Crystal record: Ti3Rh3Ni2B (P-62m)

Ti3Rh3Ni2B was built from Hf3Rh3Ni2B (P-62m; itself a constructed crystal) by replacing Hf by Ti.

Method
Structure relaxed by r2SCAN in our DFT code. Relaxed separately: the hybrid HSE06 (our DFT code) and PBEsol (our DFT code).

Computing times, on virtual CPUs of a shared Intel Xeon server
Method | k-points | One run
r2SCAN (our DFT code) | 5×5×10 | 87 s on 1 CPU
PBEsol (our DFT code) | 5×5×10 | 53 s on 1 CPU
r2SCAN (our DFT code, second run) | 5×5×10 | 66 s on 1 CPU
HSE06 (our DFT code) | 5×5×10 | 3.9 min on 4 CPUs
One run is the wall time to compute the 9-atom cell from scratch, at fixed geometry with those k-points, plus any analysis of its bands, orbitals and charges, which differs between methods.

The properties listed below are for a state with no moment on Ni. HSE06 tends to make a metal's bands too wide and its moments too large, so a GGA is often nearer to measurement. The density of states is a broadened average over interpolated bands, and can be 20% or more from the value at the Fermi level itself.

Structure
The crystal is hexagonal (P-62m). Its primitive cell in POSCAR format:
Ti3Rh3Ni2B
1.0
6.7228 0 0
-3.3614 5.8221 0
0 0 2.9048
B Ni Rh Ti
1 2 3 3
Direct
0 0 0
0.3333 0.6667 0.5
0.6667 0.3333 0.5
0.7608 0 0.5
0.2392 0.2392 0.5
0 0.7608 0.5
0.4004 0 0
0.5996 0.5996 0
0 0.4004 0

Properties
Property | Method and value
Formation energy (eV/atom) | r2SCAN gives −0.755, HSE06 gives −0.851, PBEsol gives −0.741
Volume per atom (Å³) | r2SCAN gives 12.63, HSE06 gives 12.49, PBEsol gives 12.44
Bulk modulus (GPa) | PBEsol gives 230
Density of states within 0.4 eV of E_F (states/eV per atom) | r2SCAN gives 0.43, HSE06 gives 0.24, PBEsol gives 0.51

It has no band gap in r2SCAN, and the states at the Fermi level are mainly Ti d and Rh d. It has none in HSE06 either. VdW-DF2 in the program VASP disagrees on the volume per atom, giving 13.70 Å³.

Stability
At 0 K, r2SCAN finds no imaginary vibration at the zone centre, though the machine-learned potential MACE-MPA-0 finds it unstable, with imaginary vibration in a supercell of 18 atoms (down to 81i cm⁻¹).